Relaxed structures from a DFT study of interstitial C at the coincidence interface of tetragonal MoSi2(110) with two sheets of graphene

They can include metastable forms and reference structures, such as a clean host or a free molecule. Learned potentials proposed many of the starting structures, and made any amorphous part.

A periodic cell (C53Mo24Si48), relaxed in r2SCAN+rVV10 with the first 38 atoms held:
125
Lattice="9.0194 0 0 4.4882 7.8234 0 0.1431 -0.2157 21.3268" pbc="T T T"
C 0.229 -0.022 15.705
C 7.858 0.377 15.692
C 2.656 0.578 15.69
C 1.267 0.98 15.689
C 5.082 1.182 15.696
C 3.694 1.58 15.695
C 7.508 1.781 15.691
C 6.119 2.185 15.692
C 9.935 2.381 15.688
C 8.547 2.784 15.687
C 3.344 2.985 15.715
C 10.973 3.387 15.701
C 5.771 3.59 15.687
C 4.384 3.991 15.701
C 8.198 4.189 15.678
C 6.811 4.592 15.677
C 10.623 4.79 15.678
C 9.237 5.19 15.684
C 4.03 5.392 15.701
C 11.661 5.792 15.689
C 6.461 5.994 15.694
C 5.07 6.396 15.718
C 8.884 6.595 15.711
C 7.495 6.999 15.694
C 11.312 7.197 15.695
C 9.923 7.601 15.713
Si 2.821 0.325 19.046
Si 11.767 5.507 19.044
Si 7.336 0.313 19.058
Si 5.017 1.593 19.059
Si 9.534 1.587 19.059
Mo 2.789 2.919 19.106
Mo 7.305 2.905 19.115
Si 5.071 4.234 19.056
Si 9.578 4.234 19.067
Si 7.263 5.503 19.064
Mo 5.035 6.819 19.105
Mo 9.533 6.828 19.109
Si 2.661 0.522 2.221
Si 7.172 0.521 2.22
Si 4.899 1.819 2.221
Si 9.41 1.817 2.219
Mo 2.648 3.126 2.214
Mo 7.158 3.125 2.215
Si 4.905 4.433 2.222
Si 9.415 4.434 2.22
Si 7.144 5.729 2.223
Si 11.654 5.73 2.221
Mo 4.893 7.037 2.217
Mo 9.401 7.038 2.216
Mo 3.784 1.171 4.469
Mo 8.293 1.167 4.466
Si 1.533 2.478 4.471
Si 6.042 2.476 4.475
Si 3.766 3.773 4.474
Si 8.276 3.771 4.472
Mo 6.024 5.077 4.47
Mo 10.535 5.082 4.466
Si 3.776 6.386 4.472
Si 8.281 6.389 4.477
Si 6.015 7.683 4.476
Si 10.52 7.686 4.472
Si 7.187 0.514 6.739
Si 4.9 1.814 6.748
Si 9.421 1.812 6.733
Mo 2.641 3.134 6.708
Mo 7.17 3.113 6.709
Si 4.91 4.432 6.749
Si 9.41 4.435 6.735
Si 11.644 5.734 6.739
Mo 4.901 7.034 6.705
Mo 9.398 7.035 6.705
Si 2.669 0.529 6.752
Si 7.14 5.717 6.754
Mo 8.374 1.138 8.887
Mo 3.844 1.219 8.906
Mo 5.967 5.022 8.91
Mo 10.463 5.113 8.889
Si 6.272 2.316 8.998
Si 10.534 2.506 8.99
Si 8.296 3.746 8.996
Si 3.541 3.929 9.001
Si 8.244 6.443 8.961
Si 12.797 6.429 8.983
Si 6.058 7.622 8.961
Si 10.526 7.642 8.979
C 4.899 3.108 9.783
C 0.17 -0.015 12.418
C 3.986 0.188 12.441
C 2.596 0.589 12.426
C 8.838 1.391 12.406
C 7.447 1.792 12.438
C 2.247 1.995 12.438
C 9.877 2.395 12.419
C 9.524 3.796 12.418
C 8.136 4.197 12.436
C 2.936 4.398 12.442
C 10.564 4.8 12.408
C 3.972 5.402 12.446
C 7.787 5.603 12.43
C 6.397 6.004 12.434
C 10.212 6.205 12.418
C 8.824 6.606 12.43
C 12.639 6.805 12.428
C 11.251 7.209 12.431
C 6.046 7.409 12.422
C 6.41 0.788 12.45
C 5.022 1.191 12.478
C 4.673 2.593 12.504
C 3.285 2.995 12.479
C 7.097 3.196 12.468
C 5.712 3.597 12.501
C 5.361 4.999 12.464
Mo 3.921 0.957 21.306
Mo 8.433 0.953 21.307
Si 1.68 2.268 21.271
Si 6.19 2.266 21.273
Si 3.901 3.555 21.271
Si 8.411 3.553 21.274
Mo 6.167 4.866 21.309
Mo 10.677 4.868 21.306
Si 3.923 6.179 21.27
Si 8.432 6.181 21.273
Si 6.145 7.465 21.269
Si 10.653 7.465 21.272

A periodic cell (C53Mo24Si48), relaxed in r2SCAN+rVV10 with the first 38 atoms held:
125
Lattice="9.0194 0 0 4.4882 7.8234 0 0.1431 -0.2157 21.3268" pbc="T T T"
C 0.229 -0.022 15.705
C 7.858 0.377 15.692
C 2.656 0.578 15.69
C 1.267 0.98 15.689
C 5.082 1.182 15.696
C 3.694 1.58 15.695
C 7.508 1.781 15.691
C 6.119 2.185 15.692
C 9.935 2.381 15.688
C 8.547 2.784 15.687
C 3.344 2.985 15.715
C 10.973 3.387 15.701
C 5.771 3.59 15.687
C 4.384 3.991 15.701
C 8.198 4.189 15.678
C 6.811 4.592 15.677
C 10.623 4.79 15.678
C 9.237 5.19 15.684
C 4.03 5.392 15.701
C 11.661 5.792 15.689
C 6.461 5.994 15.694
C 5.07 6.396 15.718
C 8.884 6.595 15.711
C 7.495 6.999 15.694
C 11.312 7.197 15.695
C 9.923 7.601 15.713
Si 2.821 0.325 19.046
Si 11.767 5.507 19.044
Si 7.336 0.313 19.058
Si 5.017 1.593 19.059
Si 9.534 1.587 19.059
Mo 2.789 2.919 19.106
Mo 7.305 2.905 19.115
Si 5.071 4.234 19.056
Si 9.578 4.234 19.067
Si 7.263 5.503 19.064
Mo 5.035 6.819 19.105
Mo 9.533 6.828 19.109
Si 2.659 0.525 2.219
Si 7.171 0.524 2.22
Si 4.898 1.822 2.219
Si 9.409 1.821 2.22
Mo 2.646 3.13 2.212
Mo 7.157 3.128 2.216
Si 4.904 4.436 2.218
Si 9.415 4.437 2.219
Si 7.143 5.733 2.22
Si 11.653 5.734 2.218
Mo 4.891 7.04 2.212
Mo 9.4 7.041 2.215
Mo 3.776 1.173 4.466
Mo 8.294 1.174 4.467
Si 1.529 2.483 4.472
Si 6.038 2.478 4.474
Si 3.763 3.776 4.468
Si 8.277 3.775 4.47
Mo 6.025 5.083 4.464
Mo 10.533 5.087 4.464
Si 3.775 6.394 4.469
Si 8.282 6.396 4.47
Si 6.009 7.687 4.472
Si 10.521 7.693 4.474
Si 2.664 0.526 6.743
Si 4.889 1.822 6.748
Si 9.407 1.821 6.745
Mo 2.643 3.143 6.705
Mo 7.155 3.123 6.702
Si 4.904 4.429 6.73
Si 9.416 4.452 6.737
Si 7.142 5.719 6.736
Si 11.654 5.743 6.732
Mo 4.896 7.029 6.705
Mo 9.406 7.047 6.702
Si 7.184 0.526 6.752
Mo 3.703 1.148 8.899
Mo 8.374 1.2 8.907
Mo 6.009 5.004 8.883
Mo 10.543 5.17 8.886
Si 6.003 -0.068 8.962
Si 6.069 2.414 8.954
Si 10.526 2.763 8.991
Si 3.75 3.811 8.984
Si 8.236 3.798 8.984
Si 3.786 6.368 8.995
Si 8.318 6.372 8.974
Si 6.032 7.412 8.993
C 1.543 1.177 9.768
C 6.406 0.7 12.44
C 5.017 1.102 12.444
C 4.667 2.506 12.448
C 7.094 3.107 12.45
C 5.707 3.508 12.437
C 8.132 4.11 12.448
C 2.929 4.312 12.442
C 10.559 4.713 12.43
C 5.354 4.912 12.424
C 3.965 5.315 12.437
C 7.782 5.514 12.444
C 6.393 5.918 12.437
C 10.207 6.118 12.428
C 8.817 6.518 12.446
C 12.635 6.719 12.443
C 11.246 7.121 12.437
C 0.166 -0.102 12.468
C 3.976 0.099 12.463
C 2.591 0.501 12.495
C 8.834 1.303 12.472
C 7.445 1.704 12.45
C 2.24 1.906 12.498
C 9.872 2.306 12.488
C 3.278 2.907 12.466
C 9.52 3.708 12.453
C 6.041 7.322 12.475
Mo 3.921 0.959 21.305
Mo 8.433 0.955 21.306
Si 1.679 2.27 21.27
Si 6.189 2.268 21.272
Si 3.9 3.557 21.27
Si 8.41 3.555 21.274
Mo 6.166 4.868 21.307
Mo 10.676 4.869 21.305
Si 3.923 6.181 21.268
Si 8.431 6.183 21.273
Si 6.145 7.467 21.268
Si 10.653 7.467 21.27

A periodic cell (C53Mo24Si48), relaxed in r2SCAN+rVV10 with the first 38 atoms held:
125
Lattice="9.0194 0 0 4.4882 7.8234 0 0.1431 -0.2157 21.3268" pbc="T T T"
C 0.229 -0.022 15.705
C 7.858 0.377 15.692
C 2.656 0.578 15.69
C 1.267 0.98 15.689
C 5.082 1.182 15.696
C 3.694 1.58 15.695
C 7.508 1.781 15.691
C 6.119 2.185 15.692
C 9.935 2.381 15.688
C 8.547 2.784 15.687
C 3.344 2.985 15.715
C 10.973 3.387 15.701
C 5.771 3.59 15.687
C 4.384 3.991 15.701
C 8.198 4.189 15.678
C 6.811 4.592 15.677
C 10.623 4.79 15.678
C 9.237 5.19 15.684
C 4.03 5.392 15.701
C 11.661 5.792 15.689
C 6.461 5.994 15.694
C 5.07 6.396 15.718
C 8.884 6.595 15.711
C 7.495 6.999 15.694
C 11.312 7.197 15.695
C 9.923 7.601 15.713
Si 2.821 0.325 19.046
Si 11.767 5.507 19.044
Si 7.336 0.313 19.058
Si 5.017 1.593 19.059
Si 9.534 1.587 19.059
Mo 2.789 2.919 19.106
Mo 7.305 2.905 19.115
Si 5.071 4.234 19.056
Si 9.578 4.234 19.067
Si 7.263 5.503 19.064
Mo 5.035 6.819 19.105
Mo 9.533 6.828 19.109
Si 2.657 0.522 2.218
Si 7.168 0.521 2.221
Si 4.896 1.819 2.219
Si 9.406 1.817 2.221
Mo 2.644 3.126 2.216
Mo 7.155 3.125 2.216
Si 4.902 4.433 2.22
Si 9.413 4.434 2.221
Si 7.141 5.73 2.219
Si 11.651 5.731 2.221
Mo 4.889 7.037 2.213
Mo 9.398 7.038 2.213
Mo 3.776 1.17 4.465
Mo 8.284 1.166 4.468
Si 1.522 2.478 4.475
Si 6.037 2.475 4.471
Si 3.761 3.775 4.47
Si 8.277 3.772 4.476
Mo 6.023 5.079 4.465
Mo 10.533 5.084 4.468
Si 3.771 6.389 4.474
Si 8.282 6.39 4.47
Si 6.004 7.683 4.469
Si 10.515 7.685 4.474
Si 2.649 0.523 6.729
Si 4.883 1.821 6.734
Mo 2.636 3.126 6.702
Mo 7.161 3.123 6.705
Si 4.913 4.426 6.734
Si 7.147 5.724 6.732
Si 11.646 5.727 6.749
Mo 4.896 7.027 6.708
Mo 9.389 7.045 6.707
Si 7.17 0.523 6.75
Si 9.4 1.807 6.754
Si 9.418 4.441 6.755
Mo 8.227 1.114 8.915
Mo 3.699 1.198 8.876
Mo 6.091 5.044 8.881
Mo 10.591 5.136 8.913
Si 5.798 0.014 8.996
Si 6.031 2.515 8.972
Si 10.503 2.537 8.963
Si 3.761 3.728 8.972
Si 8.311 3.714 8.967
Si 3.995 6.229 8.996
Si 8.261 6.41 8.99
Si 6.025 7.653 8.989
C 11.66 7.049 9.789
C 2.68 0.564 12.434
C 8.921 1.364 12.424
C 7.53 1.766 12.448
C 2.329 1.97 12.43
C 9.96 2.37 12.421
C 4.756 2.57 12.45
C 3.369 2.973 12.442
C 7.182 3.171 12.448
C 5.795 3.572 12.443
C 9.608 3.773 12.427
C 8.22 4.173 12.437
C 3.018 4.377 12.44
C 10.647 4.779 12.439
C 5.444 4.977 12.428
C 7.871 5.579 12.441
C 6.484 5.981 12.432
C 6.13 7.384 12.437
C 0.253 -0.04 12.45
C 4.068 0.162 12.454
C 6.494 0.763 12.483
C 5.107 1.165 12.463
C 4.055 5.381 12.453
C 10.295 6.182 12.478
C 8.908 6.581 12.461
C 12.724 6.782 12.48
C 11.333 7.184 12.491
Mo 3.919 0.958 21.305
Mo 8.431 0.953 21.307
Si 1.678 2.268 21.271
Si 6.188 2.267 21.273
Si 3.899 3.555 21.271
Si 8.409 3.553 21.274
Mo 6.165 4.866 21.308
Mo 10.676 4.867 21.307
Si 3.922 6.179 21.269
Si 8.43 6.181 21.272
Si 6.143 7.465 21.269
Si 10.652 7.466 21.271

A periodic cell (C53Mo24Si48), relaxed in r2SCAN+rVV10 with the first 38 atoms held:
125
Lattice="9.0194 0 0 4.4882 7.8234 0 0.1431 -0.2157 21.3268" pbc="T T T"
C 0.229 -0.022 15.705
C 7.858 0.377 15.692
C 2.656 0.578 15.69
C 1.267 0.98 15.689
C 5.082 1.182 15.696
C 3.694 1.58 15.695
C 7.508 1.781 15.691
C 6.119 2.185 15.692
C 9.935 2.381 15.688
C 8.547 2.784 15.687
C 3.344 2.985 15.715
C 10.973 3.387 15.701
C 5.771 3.59 15.687
C 4.384 3.991 15.701
C 8.198 4.189 15.678
C 6.811 4.592 15.677
C 10.623 4.79 15.678
C 9.237 5.19 15.684
C 4.03 5.392 15.701
C 11.661 5.792 15.689
C 6.461 5.994 15.694
C 5.07 6.396 15.718
C 8.884 6.595 15.711
C 7.495 6.999 15.694
C 11.312 7.197 15.695
C 9.923 7.601 15.713
Si 2.821 0.325 19.046
Si 11.767 5.507 19.044
Si 7.336 0.313 19.058
Si 5.017 1.593 19.059
Si 9.534 1.587 19.059
Mo 2.789 2.919 19.106
Mo 7.305 2.905 19.115
Si 5.071 4.234 19.056
Si 9.578 4.234 19.067
Si 7.263 5.503 19.064
Mo 5.035 6.819 19.105
Mo 9.533 6.828 19.109
Si 2.658 0.523 2.219
Si 7.168 0.522 2.218
Si 4.896 1.82 2.217
Si 9.406 1.819 2.219
Mo 2.644 3.128 2.216
Mo 7.155 3.126 2.213
Si 4.902 4.435 2.221
Si 9.412 4.435 2.221
Si 7.141 5.731 2.221
Si 11.65 5.731 2.221
Mo 4.889 7.038 2.216
Mo 9.398 7.039 2.212
Mo 3.776 1.172 4.464
Mo 8.287 1.169 4.465
Si 1.525 2.481 4.47
Si 6.038 2.48 4.468
Si 3.763 3.778 4.475
Si 8.272 3.773 4.474
Mo 6.025 5.083 4.468
Mo 10.527 5.082 4.468
Si 3.768 6.386 4.475
Si 8.28 6.392 4.473
Si 6.007 7.684 4.47
Si 10.514 7.685 4.469
Si 2.658 0.535 6.733
Si 7.166 0.513 6.731
Si 4.897 1.827 6.728
Si 9.404 1.806 6.736
Mo 2.646 3.134 6.703
Mo 7.158 3.114 6.706
Si 9.415 4.436 6.75
Si 7.136 5.728 6.748
Mo 4.884 7.031 6.704
Mo 9.393 7.049 6.706
Si 4.912 4.434 6.752
Si 11.637 5.73 6.755
Mo 8.278 1.092 8.881
Mo 3.787 1.249 8.873
Mo 6.094 5.104 8.91
Mo 10.45 5.059 8.917
Si 6.049 2.445 8.983
Si 1.562 2.459 8.98
Si 8.294 3.499 8.993
Si 3.731 3.839 8.958
Si 3.798 6.327 8.967
Si 8.253 6.663 8.99
Si 5.971 7.705 8.975
Si 10.5 7.716 8.988
C 8.267 5.081 9.787
C 0.29 -0.043 12.442
C 6.531 0.759 12.442
C 5.143 1.162 12.445
C 8.959 1.361 12.433
C 7.569 1.763 12.437
C 2.366 1.965 12.444
C 9.997 2.366 12.444
C 4.794 2.566 12.443
C 3.405 2.968 12.442
C 5.833 3.568 12.443
C 3.054 4.371 12.432
C 10.682 4.771 12.435
C 5.482 4.974 12.435
C 4.091 5.375 12.432
C 10.33 6.178 12.448
C 12.758 6.777 12.438
C 11.369 7.179 12.444
C 4.104 0.158 12.455
C 2.715 0.561 12.45
C 7.221 3.168 12.462
C 9.644 3.768 12.46
C 8.257 4.169 12.483
C 7.906 5.576 12.491
C 6.52 5.977 12.468
C 8.942 6.578 12.48
C 6.166 7.38 12.453
Mo 3.919 0.958 21.305
Mo 8.432 0.953 21.306
Si 1.678 2.269 21.271
Si 6.188 2.267 21.272
Si 3.899 3.556 21.27
Si 8.409 3.554 21.274
Mo 6.165 4.867 21.308
Mo 10.675 4.868 21.306
Si 3.921 6.179 21.268
Si 8.43 6.182 21.272
Si 6.143 7.466 21.269
Si 10.651 7.466 21.27

A periodic cell (C53Mo24Si48), relaxed in r2SCAN+rVV10 with the first 38 atoms held:
125
Lattice="9.0194 0 0 4.4882 7.8234 0 0.1431 -0.2157 21.3268" pbc="T T T"
C 0.229 -0.022 15.705
C 7.858 0.377 15.692
C 2.656 0.578 15.69
C 1.267 0.98 15.689
C 5.082 1.182 15.696
C 3.694 1.58 15.695
C 7.508 1.781 15.691
C 6.119 2.185 15.692
C 9.935 2.381 15.688
C 8.547 2.784 15.687
C 3.344 2.985 15.715
C 10.973 3.387 15.701
C 5.771 3.59 15.687
C 4.384 3.991 15.701
C 8.198 4.189 15.678
C 6.811 4.592 15.677
C 10.623 4.79 15.678
C 9.237 5.19 15.684
C 4.03 5.392 15.701
C 11.661 5.792 15.689
C 6.461 5.994 15.694
C 5.07 6.396 15.718
C 8.884 6.595 15.711
C 7.495 6.999 15.694
C 11.312 7.197 15.695
C 9.923 7.601 15.713
Si 2.821 0.325 19.046
Si 11.767 5.507 19.044
Si 7.336 0.313 19.058
Si 5.017 1.593 19.059
Si 9.534 1.587 19.059
Mo 2.789 2.919 19.106
Mo 7.305 2.905 19.115
Si 5.071 4.234 19.056
Si 9.578 4.234 19.067
Si 7.263 5.503 19.064
Mo 5.035 6.819 19.105
Mo 9.533 6.828 19.109
Si 2.653 0.539 2.236
Si 7.166 0.539 2.237
Si 4.892 1.836 2.231
Si 9.402 1.834 2.237
Mo 2.641 3.144 2.235
Mo 7.151 3.143 2.234
Si 4.899 4.453 2.238
Si 9.409 4.452 2.233
Si 7.135 5.747 2.238
Si 11.648 5.748 2.236
Mo 4.885 7.055 2.233
Mo 9.394 7.056 2.234
Mo 3.77 1.195 4.49
Mo 8.284 1.189 4.498
Si 1.517 2.504 4.495
Si 6.03 2.504 4.491
Si 3.76 3.801 4.497
Si 8.266 3.8 4.49
Mo 6.011 5.114 4.499
Mo 10.525 5.109 4.491
Si 3.769 6.418 4.501
Si 8.271 6.413 4.497
Si 5.996 7.708 4.501
Si 10.512 7.713 4.496
Si 2.667 0.567 6.746
Mo 2.634 3.16 6.733
Mo 7.144 3.161 6.712
Mo 9.388 7.071 6.735
Si 7.165 0.563 6.797
Si 9.383 1.849 6.793
Si 4.888 1.854 6.76
Si 4.906 4.473 6.803
Si 9.399 4.466 6.765
Si 7.123 5.756 6.802
Si 11.624 5.753 6.751
Mo 4.88 7.071 6.791
Mo 3.787 1.234 8.922
Mo 10.502 5.108 8.925
Si 1.61 -0.026 9.01
Mo 8.264 1.203 8.974
Si 6.058 2.541 8.956
Si 10.555 2.547 9.005
Si 3.72 3.794 9.005
Si 8.23 3.787 8.979
Mo 6.011 5.116 8.997
Si 8.309 6.448 9.018
Si 12.682 6.378 9.035
Si 10.465 7.705 9.014
C 4.909 7.077 10.227
C 4.922 7.124 11.809
C 6.669 0.111 12.229
C 9.092 0.748 12.158
C 7.717 1.127 12.212
C 2.508 1.316 12.242
C 10.129 1.721 12.248
C 5.62 4.324 12.185
C 4.218 4.728 12.235
C 6.67 5.338 12.23
C 3.856 6.105 12.197
C 11.516 6.522 12.248
C 6.342 6.724 12.206
C 2.86 -0.101 12.271
C 5.294 0.509 12.281
C 4.937 1.917 12.26
C 3.54 2.311 12.266
C 7.359 2.528 12.274
C 5.969 2.927 12.253
C 9.782 3.121 12.304
C 8.399 3.526 12.301
C 3.189 3.719 12.288
C 10.825 4.122 12.296
C 8.053 4.929 12.309
C 10.474 5.523 12.286
C 9.084 5.929 12.316
C 8.739 7.329 12.315
Mo 3.917 0.966 21.315
Mo 8.43 0.963 21.316
Si 1.677 2.278 21.278
Si 6.187 2.276 21.279
Si 3.897 3.564 21.278
Si 8.406 3.562 21.281
Mo 6.164 4.875 21.318
Mo 10.674 4.877 21.316
Si 3.921 6.188 21.276
Si 8.429 6.19 21.28
Si 6.14 7.474 21.276
Si 10.649 7.474 21.278

A periodic cell (C52Mo24Si48), relaxed in r2SCAN+rVV10 with the first 38 atoms held:
124
Lattice="9.0194 0 0 4.4882 7.8234 0 0.1431 -0.2157 21.3268" pbc="T T T"
C 0.229 -0.022 15.705
C 7.858 0.377 15.692
C 2.656 0.578 15.69
C 1.267 0.98 15.689
C 5.082 1.182 15.696
C 3.694 1.58 15.695
C 7.508 1.781 15.691
C 6.119 2.185 15.692
C 9.935 2.381 15.688
C 8.547 2.784 15.687
C 3.344 2.985 15.715
C 10.973 3.387 15.701
C 5.771 3.59 15.687
C 4.384 3.991 15.701
C 8.198 4.189 15.678
C 6.811 4.592 15.677
C 10.623 4.79 15.678
C 9.237 5.19 15.684
C 4.03 5.392 15.701
C 11.661 5.792 15.689
C 6.461 5.994 15.694
C 5.07 6.396 15.718
C 8.884 6.595 15.711
C 7.495 6.999 15.694
C 11.312 7.197 15.695
C 9.923 7.601 15.713
Si 2.821 0.325 19.046
Si 11.767 5.507 19.044
Si 7.336 0.313 19.058
Si 5.017 1.593 19.059
Si 9.534 1.587 19.059
Mo 2.789 2.919 19.106
Mo 7.305 2.905 19.115
Si 5.071 4.234 19.056
Si 9.578 4.234 19.067
Si 7.263 5.503 19.064
Mo 5.035 6.819 19.105
Mo 9.533 6.828 19.109
Si 2.659 0.524 2.23
Si 7.17 0.523 2.23
Si 4.897 1.82 2.23
Si 9.407 1.819 2.231
Mo 2.646 3.128 2.229
Mo 7.155 3.127 2.23
Si 4.904 4.435 2.231
Si 9.414 4.435 2.231
Si 7.141 5.731 2.232
Si 11.651 5.731 2.231
Mo 4.89 7.038 2.23
Mo 9.399 7.039 2.229
Mo 3.779 1.171 4.488
Mo 8.288 1.172 4.488
Si 1.527 2.479 4.488
Si 6.037 2.479 4.488
Si 3.764 3.775 4.487
Si 8.275 3.775 4.489
Mo 6.022 5.083 4.489
Mo 10.533 5.082 4.489
Si 3.771 6.391 4.488
Si 8.281 6.391 4.488
Si 6.008 7.687 4.488
Si 10.519 7.686 4.488
Mo 2.646 3.126 6.729
Mo 7.156 3.127 6.731
Mo 4.889 7.041 6.732
Mo 9.401 7.036 6.731
Si 2.669 0.526 6.768
Si 7.179 0.529 6.77
Si 4.889 1.813 6.767
Si 9.399 1.815 6.77
Si 4.911 4.441 6.768
Si 9.422 4.44 6.772
Si 7.132 5.725 6.77
Si 11.643 5.725 6.772
Mo 3.784 1.161 8.929
Mo 8.29 1.181 8.938
Mo 6.013 5.086 8.935
Mo 10.535 5.08 8.939
Si 1.551 2.493 8.99
Si 6.057 2.49 8.98
Si 3.744 3.76 8.984
Si 8.248 3.768 9
Si 3.789 6.408 9
Si 8.302 6.394 8.988
Si 5.987 7.676 8.988
Si 10.503 7.671 8.987
C 8.89 1.287 12.346
C 10.615 4.697 12.343
C 5.411 4.897 12.347
C 6.45 5.902 12.349
C 0.221 -0.118 12.365
C 4.035 0.083 12.369
C 2.646 0.486 12.367
C 6.462 0.683 12.371
C 5.074 1.086 12.374
C 7.499 1.688 12.359
C 2.297 1.892 12.373
C 9.929 2.292 12.36
C 4.724 2.49 12.382
C 3.337 2.893 12.382
C 7.15 3.092 12.379
C 5.764 3.492 12.373
C 9.575 3.694 12.357
C 8.188 4.094 12.37
C 2.987 4.296 12.365
C 4.021 5.3 12.366
C 7.838 5.5 12.366
C 10.263 6.103 12.357
C 8.873 6.502 12.371
C 12.69 6.702 12.37
C 11.301 7.105 12.372
C 6.096 7.307 12.364
Mo 3.92 0.958 21.313
Mo 8.432 0.954 21.314
Si 1.679 2.269 21.275
Si 6.189 2.268 21.277
Si 3.899 3.556 21.275
Si 8.409 3.554 21.279
Mo 6.165 4.867 21.316
Mo 10.676 4.868 21.314
Si 3.923 6.18 21.273
Si 8.431 6.182 21.277
Si 6.143 7.466 21.274
Si 10.652 7.466 21.275

A slab (C53Mo24Si48), relaxed in r2SCAN+rVV10 with the first 38 atoms held:
125
Lattice="9.0194 0 0 4.4882 7.8234 0 0 0 30.99" pbc="T T F"
C 7.858 0.377 9.85
C 2.656 0.578 9.848
C 1.267 0.98 9.848
C 7.508 1.781 9.849
C 9.935 2.381 9.847
C 8.547 2.784 9.845
C 5.771 3.59 9.845
C 8.198 4.189 9.836
C 6.811 4.592 9.836
C 10.623 4.79 9.837
C 9.237 5.19 9.842
C 11.661 5.792 9.847
C 5.082 1.182 9.855
C 3.694 1.58 9.854
C 6.119 2.185 9.851
C 3.344 2.985 9.873
C 1.954 3.387 9.86
C 4.384 3.991 9.859
C 4.03 5.392 9.86
C 6.461 5.994 9.852
C 5.07 6.396 9.876
C 8.884 6.595 9.87
C 7.495 6.999 9.852
C 11.312 7.197 9.853
C 9.923 7.601 9.871
C 4.717 7.801 9.863
Si 2.821 0.325 13.205
Si 7.336 0.313 13.216
Si 5.017 1.593 13.217
Si 9.534 1.587 13.218
Si 5.071 4.234 13.215
Si 9.578 4.234 13.225
Si 7.263 5.503 13.223
Si 11.767 5.507 13.202
Mo 2.789 2.919 13.265
Mo 7.305 2.905 13.273
Mo 5.035 6.819 13.263
Mo 9.533 6.828 13.267
C 4.193 0.137 6.483
C 2.805 0.538 6.483
C 6.62 0.739 6.483
C 5.231 1.14 6.483
C 9.046 1.341 6.483
C 7.658 1.742 6.483
C 2.454 1.943 6.484
C 10.085 2.344 6.483
C 4.88 2.544 6.483
C 3.492 2.946 6.484
C 7.307 3.146 6.482
C 5.919 3.547 6.483
C 9.734 3.748 6.482
C 8.345 4.149 6.482
C 3.141 4.35 6.484
C 10.772 4.751 6.483
C 5.568 4.952 6.483
C 4.179 5.353 6.484
C 7.994 5.553 6.482
C 6.606 5.955 6.483
C 10.421 6.155 6.483
C 9.033 6.556 6.484
C 12.848 6.757 6.484
C 11.459 7.158 6.484
C 6.255 7.359 6.483
C 4.866 7.76 6.484
Si 1.679 2.269 15.435
Si 6.189 2.267 15.437
Si 3.9 3.556 15.436
Si 8.409 3.554 15.438
Si 3.922 6.18 15.434
Si 8.431 6.182 15.438
Si 6.144 7.466 15.434
Si 10.652 7.466 15.436
Mo 3.92 0.958 15.47
Mo 8.432 0.954 15.47
Mo 6.165 4.867 15.472
Mo 10.676 4.869 15.47
Si 2.803 0.309 17.72
Si 7.313 0.307 17.717
Si 5.04 1.605 17.719
Si 9.551 1.604 17.716
Mo 2.789 2.913 17.71
Mo 7.299 2.911 17.71
Si 5.046 4.218 17.72
Si 9.556 4.219 17.717
Si 7.284 5.515 17.721
Si 11.795 5.516 17.717
Mo 5.034 6.823 17.712
Mo 9.542 6.824 17.712
Mo 3.924 0.96 19.97
Mo 8.433 0.955 19.966
Si 1.675 2.266 19.977
Si 6.181 2.264 19.981
Si 3.906 3.559 19.981
Si 8.412 3.557 19.977
Mo 6.163 4.864 19.971
Mo 10.674 4.869 19.965
Si 3.917 6.173 19.973
Si 8.42 6.176 19.98
Si 6.155 7.47 19.979
Si 10.659 7.474 19.973
Si 7.324 0.304 22.24
Si 9.557 1.6 22.236
Mo 2.783 2.921 22.22
Mo 7.304 2.902 22.22
Si 9.549 4.223 22.237
Si 11.782 5.519 22.24
Mo 5.042 6.819 22.207
Mo 9.534 6.828 22.207
Si 2.811 0.32 22.265
Si 5.039 1.603 22.269
Si 5.048 4.22 22.269
Si 7.276 5.504 22.265
Mo 8.505 0.921 24.379
Mo 3.981 1.01 24.433
Mo 6.106 4.812 24.433
Mo 10.601 4.902 24.378
Si 1.644 2.301 24.507
Si 8.443 3.522 24.507
Si 3.906 6.213 24.485
Si 8.382 6.233 24.474
Si 6.193 7.413 24.474
Si 10.67 7.433 24.485
Si 6.41 2.118 24.562
Si 3.676 3.705 24.562
C 5.043 2.912 25.373
